Relaxed point defects in Ba3SnO4 (Pmn21)

Each is one defect in a periodic cell, named by the atoms that it adds and removes. Nearby atoms may have rearranged, and its site needn't be the most stable one. Unless it was free, the lattice is the bulk crystal's, which may come from another functional.

One O vacancy (Ba24O31Sn8), relaxed in r2SCAN:
63
Lattice="0 0 11.1465 -10.4525 0 -5.5732 10.4525 -11.1224 11.1465" pbc="T T T"
O -7.847 -1.319 -2.682
O -5.156 -0.626 -0.149
Sn -5.573 -4.191 0.014
Ba -2.65 -1.487 0.008
Ba -7.774 -1.293 0.005
O -5.281 -4.046 2.031
Ba -2.576 -4.151 2.727
Ba -5.217 -1.292 2.738
O -2.571 -6.875 2.78
Sn 0 -1.406 2.804
O -7.836 -1.317 2.871
O -2.605 -1.319 2.891
O 0 -4.915 3.171
O 0 -7.643 4.462
O 0 -1.487 4.846
O -5.297 -0.626 5.424
Ba 0 -9.948 5.534
Ba -2.411 -6.966 5.542
Ba 2.411 -6.966 5.542
Sn -4.879 -4.191 5.587
Ba -7.803 -1.487 5.581
Ba -2.678 -1.293 5.578
O -2.669 -4.241 5.726
O 2.669 -4.241 5.726
Ba 0 -4.036 5.704
O 5.154 -9.632 7.615
O -5.172 -4.046 7.604
O 0 -10.5 8.223
Ba 5.25 -6.92 8.303
O 0 -4.823 8.325
Sn 0 -1.37 8.332
Ba -5.235 -1.292 8.312
Ba 2.568 -9.664 8.437
O -2.685 -6.868 8.421
O 2.685 -6.868 8.421
O -2.617 -1.317 8.445
Sn 0 -6.915 8.453
Ba -2.671 -4.176 8.475
Ba 2.671 -4.176 8.475
O 0 -1.481 10.369
Ba 0 -4.158 10.946
Ba 0 -9.851 11.036
O 5.365 -6.219 11.013
Ba -2.774 -6.956 11.142
Ba 2.774 -6.956 11.142
O 2.485 -9.747 11.25
Sn 5.552 -9.717 11.158
O 7.759 -9.837 11.275
O -2.46 -4.287 11.272
O 2.46 -4.287 11.272
O 5.299 -9.632 13.189
O 0 -10.467 13.752
Sn 0 -6.867 13.757
Ba 2.558 -9.681 13.868
O 2.571 -6.875 13.926
Ba 5.202 -6.92 13.876
Ba 2.576 -4.151 13.874
Ba 7.884 -9.664 14.01
O 5.088 -6.219 16.587
Sn 4.9 -9.717 16.731
O 2.693 -9.837 16.849
O 7.967 -9.747 16.823
Ba 7.895 -9.681 19.441

One O vacancy (Ba24O31Sn8, charge +2), loosely relaxed in r2SCAN:
63
Lattice="0 0 -11.1465 10.4525 0 -5.5732 0 -11.1224 -5.5732" pbc="T T T"
Ba 7.962 -9.714 -19.484
O 5.247 -6.213 -16.899
Ba 10.372 -9.758 -16.686
O 7.415 -9.703 -16.722
Ba 7.857 -6.948 -16.707
Ba 10.359 -4.273 -16.748
O 7.641 -4.22 -16.654
Sn 5.287 -9.796 -16.647
O 5.232 -4.085 -14.714
O 5.175 -9.659 -14.614
O 0.151 -10.516 -14.273
Ba 5.204 -6.898 -13.966
Ba 5.227 -1.373 -13.952
Ba 7.837 -9.709 -13.915
Sn 0.181 -6.997 -13.945
O 2.425 -6.938 -13.882
Ba 2.619 -4.178 -13.934
Ba 7.876 -4.163 -13.927
O 7.662 -6.918 -13.837
O 7.68 -1.314 -13.81
Ba 2.661 -9.735 -13.655
O 0.025 -7 -11.896
O 0.104 -1.354 -11.834
O 5.251 -6.198 -11.309
Ba 10.412 -9.781 -11.222
Sn 5.456 -4.164 -11.178
Ba 10.383 -4.159 -11.219
O 5.199 -0.703 -11.192
O 7.842 -9.799 -11.082
O 2.397 -9.737 -11.083
Sn 5.562 -9.73 -11.113
Ba 2.643 -6.891 -11.132
Ba 7.9 -6.941 -11.13
O 2.382 -4.191 -11.106
O 7.654 -4.198 -11.09
Ba 2.678 -1.652 -11.094
Ba 7.851 -1.388 -11.123
O 5.358 -9.615 -9.08
O 5.251 -4.077 -9.143
Ba 2.681 -9.714 -8.558
O 0.048 -10.467 -8.524
O 0.031 -4.97 -8.519
Sn 0.203 -7.003 -8.363
Ba 5.23 -6.894 -8.43
Ba 5.229 -1.402 -8.354
O 2.439 -6.948 -8.269
O 7.683 -6.899 -8.267
Ba 2.654 -4.195 -8.335
Ba 7.899 -4.157 -8.349
Sn 0.239 -1.413 -8.343
O 2.457 -1.343 -8.274
O 7.696 -1.309 -8.258
O 0.069 -7.104 -6.317
O 0.05 -1.314 -6.293
Sn 5.454 -4.168 -5.602
O 5.289 -0.624 -5.64
Ba 2.638 -6.754 -5.537
O 2.4 -4.214 -5.536
Ba 2.676 -1.488 -5.538
Ba 7.922 -1.429 -5.537
O 0.026 -4.971 -3.044
Sn 0.231 -1.379 -2.739
O 2.451 -1.284 -2.667

One O vacancy (Ba24O31Sn8, charge +1, atomic moments summing to 0.5 μB), relaxed in r2SCAN:
63
Lattice="0 0 -11.1465 10.4525 0 -5.5732 0 -11.1224 -5.5732" pbc="T T T"
Ba 7.807 -9.698 -19.485
O 5.245 -6.186 -16.871
O 7.637 -9.77 -16.655
Sn 5.431 -9.726 -16.74
Ba 7.857 -6.951 -16.699
Ba 10.431 -4.262 -16.744
O 2.38 -9.787 -16.557
Ba 10.429 -9.687 -16.575
O 7.648 -4.217 -16.644
O 5.267 -9.605 -14.702
O 5.241 -4.092 -14.676
Ba 5.202 -6.847 -13.969
Ba 2.588 -4.203 -13.963
Ba 5.207 -1.429 -13.957
Ba 2.796 -9.719 -13.904
Ba 7.811 -9.706 -13.906
Sn 0.215 -7.105 -13.876
O 2.405 -6.971 -13.855
Ba 7.885 -4.156 -13.912
O 7.67 -1.364 -13.858
O 7.649 -6.915 -13.834
O 0.043 -1.539 -11.9
O 0.046 -6.974 -11.841
Ba 10.422 -9.805 -11.386
O 5.272 -6.182 -11.293
Ba 10.429 -4.238 -11.253
O 5.253 -0.638 -11.286
Sn 5.46 -9.725 -11.153
O 7.682 -9.793 -11.053
Ba 2.697 -6.965 -11.113
Ba 7.887 -6.96 -11.112
O 7.669 -4.208 -11.07
Sn 5.457 -4.149 -11.141
Ba 2.668 -1.443 -11.122
Ba 7.889 -1.382 -11.129
O 2.437 -9.755 -11.034
O 2.427 -4.212 -11.043
O 5.301 -9.591 -9.116
O 5.29 -4.081 -9.096
O 0.045 -10.503 -8.465
O 0.032 -4.925 -8.527
Ba 5.218 -6.85 -8.399
Ba 7.944 -4.167 -8.352
Ba 5.218 -1.422 -8.377
Sn 0.216 -1.175 -8.366
Ba 2.755 -9.741 -8.336
Sn 0.22 -6.964 -8.342
O 2.427 -6.919 -8.275
O 7.672 -6.948 -8.262
Ba 2.655 -4.162 -8.337
O 2.389 -1.339 -8.295
O 7.658 -1.34 -8.282
O 0.047 -7.005 -6.294
O 0.025 -1.227 -6.34
O 5.252 -0.634 -5.699
Sn 5.434 -4.153 -5.576
Ba 7.89 -1.413 -5.55
Ba 2.662 -6.998 -5.534
O 2.418 -4.183 -5.492
Ba 2.654 -1.393 -5.546
O 0.009 -5.114 -3.107
Sn 0.226 -1.425 -2.787
O 2.425 -1.347 -2.719

One interstitial H atom (Ba48HO64Sn16, charge +1), relaxed in r2SCAN:
129
Lattice="10.4525 -11.1224 0 -10.4525 -11.1224 0 10.4525 0 -11.1465" pbc="T T T"
Ba 7.822 -18.046 -11.113
Ba 13.027 -17.957 -11.13
O 7.627 -15.326 -11.059
O 12.82 -15.335 -11.073
Sn 5.559 -9.765 -11.117
O 7.651 -9.753 -11.057
O 12.877 -9.769 -11.065
O 2.361 -9.747 -11.075
Sn 15.865 -9.72 -11.142
Ba 13.068 -6.985 -11.142
Ba 7.862 -6.912 -11.103
O 7.626 -4.219 -11.052
O 12.816 -4.178 -11.077
Ba 7.896 -12.554 -10.968
Ba 18.287 -12.539 -10.981
O 18.116 -9.761 -11.047
O 5.205 -15.19 -9.129
O 5.222 -9.635 -9.102
O 15.676 -9.628 -9.104
O 5.202 -4.058 -9.127
O 10.443 -16.064 -8.556
O 10.433 -4.939 -8.551
Ba 2.574 -15.27 -8.457
O 0.012 -10.48 -8.542
O 10.438 -10.499 -8.53
Sn 10.621 -18.096 -8.374
Ba 5.133 -18.008 -8.414
Ba 13.03 -15.247 -8.445
Sn 0.215 -12.515 -8.364
Ba 5.124 -12.483 -8.386
Ba 15.571 -12.463 -8.377
Ba 13.055 -9.731 -8.362
Sn 10.624 -6.97 -8.38
Ba 5.135 -6.893 -8.42
Ba 7.83 -20.799 -8.31
O 7.598 -18.027 -8.275
Ba 7.829 -15.313 -8.254
Sn 10.656 -12.528 -8.35
O 12.853 -12.455 -8.252
O 2.409 -12.444 -8.282
O 7.613 -12.441 -8.272
Ba 7.856 -9.677 -8.288
O 2.389 -6.905 -8.284
O 7.606 -6.913 -8.288
O 12.841 -6.89 -8.285
Ba 7.824 -4.18 -8.251
O 7.603 -1.322 -8.271
Ba 2.609 -9.74 -8.214
O 0.015 -12.583 -6.323
O 10.456 -12.595 -6.309
O 10.456 -7.055 -6.339
O 0.008 -7.045 -6.33
O 5.15 -17.313 -5.729
Ba -2.633 -12.637 -5.663
Ba 7.802 -12.639 -5.667
O 5.206 -11.748 -5.703
O 5.155 -6.185 -5.74
O 5.217 -0.63 -5.689
Sn 5.449 -20.843 -5.557
Ba 2.608 -18.208 -5.557
Ba 7.813 -17.978 -5.592
Ba 0.139 -15.341 -5.621
Sn 4.931 -15.278 -5.593
Ba 10.587 -15.338 -5.612
Ba -0.126 -9.779 -5.599
Ba 10.318 -9.794 -5.628
Sn 5.439 -9.718 -5.578
Ba 7.821 -6.853 -5.597
Sn 4.941 -4.151 -5.593
O 2.78 -15.357 -5.469
O 8.082 -15.339 -5.515
O -2.822 -9.801 -5.469
O 2.362 -9.769 -5.519
O 7.62 -9.799 -5.481
O 12.802 -9.774 -5.482
Ba 2.613 -7.077 -5.53
O 2.784 -4.229 -5.472
O 8.085 -4.212 -5.514
Ba 2.589 -12.429 -5.427
Ba 13.048 -12.436 -5.448
O 5.203 -15.17 -3.561
O 5.209 -4.057 -3.559
O -5.201 -9.604 -3.512
O 5.235 -9.595 -3.542
Ba 2.575 -20.938 -2.863
O 0.053 -16.034 -2.924
Ba -2.602 -15.372 -2.885
Ba 7.837 -15.378 -2.883
O -0.04 -10.468 -2.938
O 10.379 -10.46 -2.928
O 0.047 -4.907 -2.935
Sn 0.229 -18.072 -2.8
Ba 5.112 -18.001 -2.836
Sn -0.275 -12.5 -2.776
Sn 10.158 -12.494 -2.764
Ba -5.055 -12.443 -2.825
Ba 5.391 -12.444 -2.839
Ba 2.619 -9.802 -2.753
Ba 7.832 -9.557 -2.774
Ba -2.566 -9.549 -2.785
Sn 0.226 -6.943 -2.803
Ba 5.116 -6.869 -2.843
O 2.416 -18.032 -2.683
Ba 2.62 -15.146 -2.677
O 2.876 -12.449 -2.708
O -2.855 -6.884 -2.684
O 2.41 -6.887 -2.704
O 7.601 -6.883 -2.706
Ba 2.628 -4.051 -2.685
O 2.885 -1.322 -2.692
O -2.417 -12.421 -2.642
O 8.023 -12.439 -2.646
O -0.017 -18.194 -0.763
O 0.003 -7.053 -0.764
O -0.014 -12.585 -0.736
O -0.026 -1.435 -0.72
O 5.211 -6.179 -0.157
Ba -0.116 -15.306 -0.074
Ba -7.818 -12.616 -0.085
Ba 2.651 -12.5 -0.072
O -5.138 -11.788 -0.083
O 5.282 -11.755 -0.134
H -7.129 -9.627 -0.051
O -5.236 -6.209 -0.135
Ba -0.114 -4.213 -0.081
Ba -0.157 -20.905 -0.034
Sn -5.014 -15.268 -0.02
Sn 5.438 -15.289 -0.015
Ba -0.052 -9.781 -0.044

One interstitial H atom (Ba48HO64Sn16, atomic moments summing to 0.6 μB), loosely relaxed in r2SCAN:
129
Lattice="10.4525 -11.1224 0 -10.4525 -11.1224 0 10.4525 0 -11.1465" pbc="T T T"
O 7.655 -15.37 -11.125
O 12.841 -15.333 -11.058
Sn 15.924 -15.291 -11.11
Ba 12.99 -12.518 -11.082
Ba 18.36 -12.541 -11.063
O 15.682 -11.81 -11.098
O 2.409 -9.79 -11.11
O 7.644 -9.805 -11.118
O 12.848 -9.794 -11.089
O 18.088 -9.804 -11.071
O 12.836 -4.213 -11.106
Ba 13.114 -18.146 -11.042
Ba 7.853 -6.98 -11.014
O 7.652 -4.235 -11.025
O 5.267 -15.241 -9.17
O 5.254 -9.503 -9.225
O 15.688 -9.523 -9.136
O 5.25 -4.097 -9.073
Ba 5.141 -12.432 -8.753
O 10.348 -16.073 -8.554
O 10.407 -10.482 -8.552
Ba 5.287 -18.001 -8.499
Ba 2.677 -15.345 -8.474
O 0.018 -10.501 -8.538
O 10.51 -4.916 -8.515
Sn 10.116 -18.103 -8.385
Ba 12.978 -15.409 -8.45
Ba 15.571 -12.553 -8.388
O 7.626 -12.505 -8.405
Sn 10.61 -12.515 -8.372
Ba 2.679 -9.653 -8.368
Ba 13.063 -9.669 -8.405
Sn 10.58 -6.951 -8.364
Ba 7.82 -20.952 -8.34
O 7.937 -18.027 -8.259
Ba 7.817 -15.165 -8.304
Sn 0.282 -12.525 -8.345
O 2.451 -12.484 -8.318
O 12.823 -12.441 -8.27
Ba 7.78 -9.8 -8.33
O 2.766 -6.922 -8.305
O 7.944 -6.937 -8.275
O 13.069 -6.899 -8.295
Ba 5.321 -6.84 -8.326
O 7.597 -1.357 -8.274
Ba 7.922 -4.119 -8.219
O 5.228 -11.374 -6.452
O 0.13 -12.571 -6.299
O 10.377 -12.576 -6.329
O -0.112 -7.011 -6.344
O 10.579 -7.033 -6.322
O 5.253 -17.336 -5.884
Ba 7.601 -12.504 -5.664
Ba -0.075 -9.833 -5.661
O 5.185 -6.099 -5.737
O 5.218 -0.646 -5.717
Sn 5.45 -20.866 -5.597
Ba 2.732 -18.231 -5.588
Ba 0.304 -15.256 -5.603
Ba 10.443 -15.266 -5.636
Ba -2.6 -12.624 -5.582
Ba 13.031 -12.404 -5.583
Ba 2.882 -12.317 -5.604
Ba 10.356 -9.778 -5.636
Sn 5.444 -9.554 -5.607
Ba 2.5 -7.025 -5.602
Ba 8.001 -6.824 -5.564
Sn 4.86 -4.103 -5.583
Ba 7.795 -18.006 -5.521
O 2.99 -15.264 -5.5
Sn 5.103 -15.328 -5.462
O 7.849 -15.267 -5.522
O -2.811 -9.79 -5.512
O 12.839 -9.771 -5.515
O 2.406 -9.703 -5.541
O 7.642 -9.717 -5.509
O 2.697 -4.19 -5.48
O 8.242 -4.172 -5.541
H 5.222 -13.484 -4.974
O 5.207 -10.082 -3.637
O -5.21 -9.639 -3.564
O 5.151 -4.075 -3.542
O 5.276 -15.592 -3.449
O 0.149 -16.058 -2.952
O 0.022 -10.524 -2.978
O 10.442 -10.5 -2.95
Ba 5.253 -6.821 -3.025
O -0.08 -4.973 -3.042
Ba -2.501 -15.236 -2.936
Ba -5.32 -12.537 -2.866
Ba 2.631 -20.835 -2.764
Sn 0.285 -18.095 -2.812
Ba 7.848 -15.156 -2.833
Sn 0.281 -12.554 -2.835
O -2.851 -12.513 -2.76
Sn 10.632 -12.532 -2.81
Ba -2.599 -9.877 -2.81
Ba 7.828 -9.805 -2.806
Ba 2.613 -9.643 -2.81
Sn -0.314 -6.996 -2.798
Ba 5.288 -18.127 -2.712
O 2.563 -18.04 -2.705
O 2.437 -12.483 -2.713
O 7.618 -12.481 -2.653
O -2.513 -6.914 -2.668
O 2.736 -6.946 -2.736
O 7.789 -6.926 -2.745
Ba 2.531 -4.301 -2.685
O 2.379 -1.342 -2.74
Ba 2.733 -15.339 -2.606
Ba 5.141 -12.515 -2.537
O 0.071 -18.183 -0.773
O 0.003 -12.633 -0.788
O -0.068 -7.009 -0.756
O 0.011 -1.512 -0.763
O -5.228 -11.705 -0.253
Ba -2.603 -18.107 -0.152
O 5.274 -6.211 -0.216
Ba -0.087 -15.396 -0.092
Sn -4.973 -15.304 -0.076
Ba -2.571 -12.558 -0.074
Ba -0.069 -9.752 -0.063
Sn -5.015 -9.675 -0.104
Ba 2.657 -7.003 -0.083
O -5.175 -6.201 -0.139
Ba -0.058 -20.883 -0.048
Ba -7.868 -12.524 -0.038
Sn 5.423 -9.769 -0.007
Ba -0.092 -4.262 -0.019

One interstitial Cu atom (Ba24CuO32Sn8, charge +1), loosely relaxed in r2SCAN:
65
Lattice="0 0 -11.1465 10.4525 0 -5.5732 0 -11.1224 -5.5732" pbc="T T T"
O 10.432 -10.516 -19.716
Ba 7.924 -9.582 -19.478
O 10.41 -7.008 -17.591
Ba 10.276 -4.267 -17.425
Sn 5.398 -9.708 -16.716
Ba 10.427 -9.698 -16.728
Ba 7.782 -6.984 -16.747
O 7.726 -4.247 -16.703
O 2.522 -9.75 -16.568
O 7.659 -9.773 -16.635
O 5.299 -9.627 -14.665
O 5.331 -4.042 -14.74
Ba 2.736 -4.124 -14.119
Sn 0.248 -7.049 -14.046
Ba 7.907 -4.297 -13.979
Ba 2.629 -9.843 -13.91
Ba 7.979 -9.618 -13.909
O 2.408 -6.853 -13.862
O 7.613 -6.923 -13.885
Ba 5.323 -1.332 -13.948
Ba 5.148 -7.025 -13.831
O 7.995 -1.29 -13.812
Sn 10.125 -1.345 -13.818
O 10.376 -1.283 -11.807
Sn 5.428 -4.183 -11.262
O 5.277 -0.624 -11.326
Ba 8.012 -6.936 -11.164
O 5.205 -6.216 -11.207
O 7.576 -4.188 -11.223
Ba 10.441 -4.028 -11.201
O 7.721 -9.763 -11.075
Sn 5.518 -9.723 -11.133
Ba 2.52 -6.894 -11.088
O 2.435 -9.61 -11.037
Ba 2.629 -1.533 -10.978
Ba 7.837 -1.341 -10.991
O 1.894 -4.114 -10.514
O 5.323 -3.874 -9.255
Cu 0.524 -3.394 -9.201
O 5.345 -9.712 -9.083
O 0.1 -10.489 -8.578
Ba 5.17 -7.056 -8.523
Ba 7.74 -4.218 -8.473
Sn 0.318 -6.951 -8.367
O 7.626 -6.89 -8.367
Ba 5.315 -1.218 -8.399
Ba 2.712 -9.798 -8.318
O 2.47 -6.939 -8.262
O 7.882 -1.392 -8.264
O 2.78 -1.395 -8.217
O 0.064 -4.944 -8.09
Ba 3.016 -4.196 -8.07
O 0.074 -7.307 -6.384
O 5.218 -6.121 -5.878
O 5.329 -0.629 -5.681
Ba 0.045 -9.876 -5.637
Ba 2.674 -7.048 -5.558
Sn 5.522 -4.118 -5.623
Ba 7.933 -1.404 -5.643
Ba 2.684 -1.291 -5.612
O 2.47 -4.076 -5.454
O 0.001 -5.038 -3.22
Sn 0.267 -1.392 -2.807
O 2.586 -1.364 -2.7
O 0.097 -1.421 -0.776

One interstitial Cu atom (Ba24CuO32Sn8, charge +3), loosely relaxed in r2SCAN:
65
Lattice="0 0 -11.1465 10.4525 0 -5.5732 0 -11.1224 -5.5732" pbc="T T T"
O 10.413 -10.505 -19.536
Ba 7.85 -9.515 -19.465
Sn 5.461 -9.618 -16.797
Ba 10.315 -9.814 -16.746
Ba 7.859 -6.809 -16.708
O 5.164 -6.205 -16.732
O 7.989 -4.174 -16.705
O 2.342 -9.83 -16.618
O 7.587 -9.8 -16.554
O 5.166 -9.457 -14.753
O 5.171 -3.768 -14.761
O 10.346 -5.017 -14.224
Sn 0.166 -6.93 -13.955
Ba 5.07 -6.907 -14.037
Ba 5.321 -1.249 -13.962
O 10.441 -10.348 -13.949
Ba 2.563 -9.735 -13.88
Ba 7.997 -9.303 -13.892
O 2.343 -6.962 -13.902
O 7.553 -6.861 -13.868
Ba 7.788 -4.285 -13.933
Ba 2.618 -4.164 -13.898
O 7.962 -1.317 -13.878
Sn 10.127 -1.401 -13.837
O 0.013 -7.04 -11.926
O 10.408 -7.029 -11.922
O 10.365 -1.513 -11.785
O 0.01 -1.479 -11.712
O 5.085 -6.14 -11.494
O 5.207 -0.53 -11.354
Ba 0.052 -4.254 -11.275
Sn 4.892 -4.151 -11.166
Ba 7.756 -1.59 -11.157
O 2.35 -9.843 -11.067
O 7.62 -9.81 -11.11
Sn 5.469 -9.715 -11.107
Ba 2.622 -7.137 -11.133
Ba 7.705 -6.779 -11.126
O 8.046 -4.194 -11.132
Ba 10.306 -9.699 -11.044
O 2.735 -4.242 -11.034
Ba 2.691 -1.302 -10.883
O 5.2 -4.38 -9.158
O 5.244 -9.644 -9.075
O 8.517 -1.588 -8.508
Ba 2.613 -9.77 -8.356
Sn 0.127 -7.031 -8.39
Ba 7.801 -4.295 -8.372
Ba 2.289 -4.216 -8.428
Ba 5.684 -0.669 -8.422
O 2.315 -6.982 -8.33
Ba 5.072 -6.928 -8.294
O 7.553 -6.921 -8.271
O 3.415 -1.67 -8.326
Sn 10.434 -1.172 -8.088
Cu 4.774 -3.158 -7.731
Ba 2.699 -1.358 -5.73
Ba 2.573 -7.151 -5.565
Ba 0.079 -4.272 -5.592
Sn 4.895 -4.21 -5.556
O 5.295 -0.631 -5.621
O 2.772 -4.329 -5.459
Ba 7.792 -1.587 -5.516
O 1.869 -1.607 -3.031
O 0.037 -4.847 -2.937

One interstitial Cu atom (Ba24CuO32Sn8, charge -1), relaxed in r2SCAN:
65
Lattice="0 0 -11.1465 10.4525 0 -5.5732 0 -11.1224 -5.5732" pbc="T T T"
O 10.449 -10.523 -19.832
Ba 7.871 -9.77 -19.47
O 7.551 -9.797 -16.67
Sn 5.366 -9.51 -16.731
O 5.3 -6.234 -16.684
Ba 10.424 -4.265 -16.726
Ba 10.423 -9.629 -16.605
O 2.354 -9.544 -16.584
Ba 7.876 -6.939 -16.63
O 7.682 -4.18 -16.599
O 5.182 -9.961 -14.776
O 5.266 -4.071 -14.689
Ba 5.218 -1.375 -14.244
O 10.421 -10.461 -14.023
Ba 2.62 -9.701 -13.913
Ba 7.748 -9.719 -13.875
Sn 0.219 -6.946 -13.874
Ba 5.183 -6.779 -13.853
Ba 7.877 -4.116 -13.866
O 2.44 -6.863 -13.783
O 7.62 -6.944 -13.812
Ba 2.676 -4.094 -13.838
O 7.688 -1.384 -13.753
O 4.73 -0.151 -11.951
O 0.06 -7.003 -11.827
Ba 10.37 -9.588 -11.252
Cu 5.229 -1.788 -11.251
Sn 5.417 -9.653 -11.216
O 7.67 -9.689 -11.076
Sn 5.53 -4.204 -11.136
Ba 2.36 -1.268 -11.077
O 2.387 -9.657 -10.984
O 5.303 -7.485 -11.043
Ba 2.73 -6.932 -11.035
Ba 7.845 -6.894 -11.04
O 2.428 -4.058 -11.04
O 7.763 -4.127 -11.025
Ba 8.093 -1.349 -11.019
O 5.275 -9.777 -9.17
O 5.294 -4.58 -9.137
O 0.061 -4.909 -8.488
Ba 2.741 -4.141 -8.377
Sn 0.175 -1.406 -8.351
Ba 5.227 -7.085 -8.328
Sn 0.255 -6.938 -8.309
Ba 7.844 -4.17 -8.298
O 2.397 -1.331 -8.27
Ba 2.774 -9.803 -8.23
O 2.441 -6.876 -8.224
O 7.712 -6.932 -8.176
O 7.652 -1.344 -8.233
Ba 5.179 -1.356 -8.132
O 10.418 -1.594 -6.394
O 0.047 -6.936 -6.268
O 0.069 -1.336 -6.321
Ba 0.011 -4.236 -5.594
Sn 5.438 -4.192 -5.586
O 5.317 -1.007 -5.61
Ba 2.696 -6.896 -5.488
Ba 2.608 -1.364 -5.518
Ba 7.955 -1.356 -5.505
O 2.454 -4.089 -5.444
O 0.033 -4.912 -2.899
Sn 0.132 -1.39 -2.84
O 2.32 -1.355 -2.751

One interstitial Cu atom (Ba24CuO32Sn8, charge -3), loosely relaxed in r2SCAN:
65
Lattice="0 0 -11.1465 10.4525 0 -5.5732 0 -11.1224 -5.5732" pbc="T T T"
Ba 7.904 -9.599 -19.481
Ba 10.382 -9.633 -16.925
O 7.97 -4.153 -16.764
O 7.649 -9.754 -16.662
Sn 5.479 -9.686 -16.729
Ba 7.962 -6.795 -16.663
O 2.437 -9.871 -16.615
O 5.082 -6.207 -16.447
O 5.241 -3.433 -15.029
O 5.33 -9.626 -14.692
O 10.434 -10.715 -14.504
Sn 0.246 -6.912 -14.111
Ba 7.62 -4.065 -14.082
Ba 5.137 -1.028 -13.968
Ba 2.631 -9.793 -13.927
Ba 8.193 -9.644 -13.856
O 0.094 -9.209 -13.936
Ba 5.196 -7.145 -13.927
O 2.468 -7.021 -13.942
O 7.67 -6.855 -13.918
Ba 2.922 -4.223 -13.897
O 7.609 -1.273 -13.817
O 10.441 -8.31 -12.548
O 0.028 -6.869 -12.088
Ba 0.102 -4.13 -11.522
Ba 8.321 -6.852 -11.346
Sn 5.554 -4.245 -11.292
O 5.296 -0.627 -11.252
Sn 5.479 -9.633 -11.212
Ba 2.544 -6.979 -11.161
O 2.668 -4.15 -11.179
Ba 2.698 -1.411 -11.158
Ba 7.935 -1.355 -11.178
O 2.441 -9.723 -11.127
O 7.635 -9.743 -11.056
O 5.323 -6.271 -11.096
O 7.783 -4.165 -11.113
Ba 10.358 -10.099 -10.855
O 5.371 -3.76 -9.34
O 5.229 -9.565 -9.173
Sn 0.196 -6.933 -8.62
Ba 5.181 -7.062 -8.476
Ba 2.894 -4.216 -8.497
Ba 5.287 -1.2 -8.463
O 2.49 -6.96 -8.39
Cu 0.065 -4.315 -8.392
Ba 7.806 -4.206 -8.35
Sn 0.317 -1.659 -8.372
Ba 2.231 -9.679 -8.27
O 2.573 -1.543 -8.267
O 7.618 -6.901 -8.222
O 7.747 -1.326 -8.208
O 0.098 -5.677 -6.865
O 0.112 -1.199 -6.35
O 5.245 -0.555 -5.784
Ba 2.256 -6.997 -5.707
Sn 4.938 -4.216 -5.735
O 2.792 -4.14 -5.527
Ba 7.751 -1.517 -5.543
Ba 2.69 -1.207 -5.51
Ba 0.158 -3.774 -5.34
O 0.319 -4.689 -2.904
Sn 0.072 -1.523 -2.812
O 2.39 -1.474 -2.728
O 0.008 -1.39 -0.78

One interstitial Cu atom (Ba24CuO32Sn8, atomic moments summing to 0.5 μB), loosely relaxed in r2SCAN:
65
Lattice="0 0 -11.1465 10.4525 0 -5.5732 0 -11.1224 -5.5732" pbc="T T T"
O 10.371 -10.628 -19.842
Ba 7.859 -9.736 -19.514
O 10.448 -7.057 -17.448
O 5.252 -6.133 -16.96
Sn 5.39 -9.793 -16.909
O 2.389 -9.868 -16.779
Ba 10.403 -9.81 -16.788
Ba 10.443 -4.34 -16.763
Ba 7.783 -6.996 -16.674
O 7.655 -4.224 -16.659
O 7.569 -9.784 -16.62
O 4.933 -8.749 -15.202
O 5.253 -3.941 -14.773
Ba 2.4 -9.776 -14.058
Ba 8.01 -9.719 -13.961
Ba 5.177 -6.519 -13.994
Ba 2.546 -4.168 -13.982
Sn 0.156 -7.035 -13.927
O 2.361 -6.91 -13.873
Ba 7.951 -4.11 -13.927
Ba 5.183 -1.409 -13.927
O 7.63 -6.857 -13.844
O 7.631 -1.344 -13.747
Cu 5.163 -9.6 -13.556
O 0.054 -1.516 -11.9
O 10.45 -1.435 -11.888
Ba 10.399 -9.816 -11.298
O 5.256 -6.224 -11.267
Sn 5.49 -9.918 -11.199
O 2.396 -9.838 -11.164
Ba 2.701 -7.092 -11.199
Ba 7.835 -7.02 -11.191
Ba 10.423 -4.335 -11.231
Sn 5.441 -4.195 -11.153
O 7.636 -9.841 -11.113
O 2.443 -4.276 -11.087
O 7.65 -4.252 -11.094
Ba 2.66 -1.486 -11.112
Ba 7.863 -1.435 -11.047
O 5.227 -0.645 -10.865
O 5.238 -9.507 -9.245
O 5.272 -4.178 -9.126
O 0.025 -10.585 -8.597
O 10.444 -5.014 -8.575
Ba 5.204 -6.911 -8.464
O 0.044 -5.018 -8.543
Ba 2.661 -9.78 -8.419
Ba 2.639 -4.267 -8.363
Ba 7.924 -4.229 -8.353
Sn 0.122 -1.515 -8.359
Sn 0.226 -7.045 -8.345
O 2.418 -6.978 -8.305
O 7.672 -6.932 -8.263
Ba 5.207 -1.602 -8.268
O 2.327 -1.436 -8.335
O 7.672 -1.369 -8.224
O 0.05 -7.065 -6.3
Sn 5.444 -4.107 -5.66
Ba 2.633 -1.446 -5.597
Ba 2.77 -7.097 -5.53
O 2.422 -4.243 -5.518
Ba 7.94 -1.45 -5.525
O 5.282 -0.81 -5.386
Sn 0.213 -1.491 -2.797
O 2.415 -1.39 -2.739
